Relaxed point defects in La12Pd24Zn8Ga (Pm-3m)

Each is one defect in a periodic cell, named by the atoms that it adds and removes. Nearby atoms may have rearranged, and its site needn't be the most stable one. Unless it was free, the lattice is the bulk crystal's, which may come from another functional.

One interstitial H atom (GaHLa12Pd24Zn8), relaxed in r2SCAN with the lattice free:
46
Lattice="9.7082 0.0118 -0.0118 0.0118 9.7082 -0.0118 -0.0118 -0.0118 9.7082" pbc="T T T"
Pd 3.246 3.243 0.001
Pd 6.492 6.488 -0.015
La 9.714 6.725 -0.018
La 6.729 9.71 -0.018
Pd 8.066 4.829 1.63
Pd 4.833 8.063 1.63
Pd 4.857 1.731 1.731
Pd 1.735 4.854 1.731
La 4.901 4.898 1.969
Zn 2.414 2.41 2.4
Zn 7.31 2.416 2.387
Zn 2.419 7.306 2.387
Zn 7.263 7.26 2.433
La 9.714 9.71 2.967
Pd 3.231 0 3.247
Pd 0.003 3.228 3.247
Pd 9.711 6.488 3.204
Pd 6.492 9.708 3.204
H 6.087 6.084 3.609
Pd 7.965 1.731 4.839
La 4.848 1.922 4.848
La 1.925 4.845 4.848
La 7.727 4.898 4.795
La 4.901 7.723 4.795
Pd 1.735 7.962 4.839
Pd 1.72 1.716 4.85
Pd 8.066 8.063 4.863
Pd 6.449 0 6.465
Pd 9.696 3.243 6.45
Pd 0.003 6.446 6.465
Pd 3.246 9.692 6.45
La 0.01 0.006 6.683
Zn 2.416 2.413 7.28
Zn 7.296 2.41 7.282
Zn 2.414 7.293 7.282
Zn 7.31 7.306 7.277
La 4.848 4.845 7.771
Pd 4.846 1.716 7.976
Pd 1.72 4.843 7.976
Pd 7.965 4.854 7.962
Pd 4.857 7.962 7.962
Ga 0.012 0.009 9.684
La 3.013 0.006 9.687
La 0.01 3.009 9.687
Pd 6.449 3.228 9.693
Pd 3.231 6.446 9.693
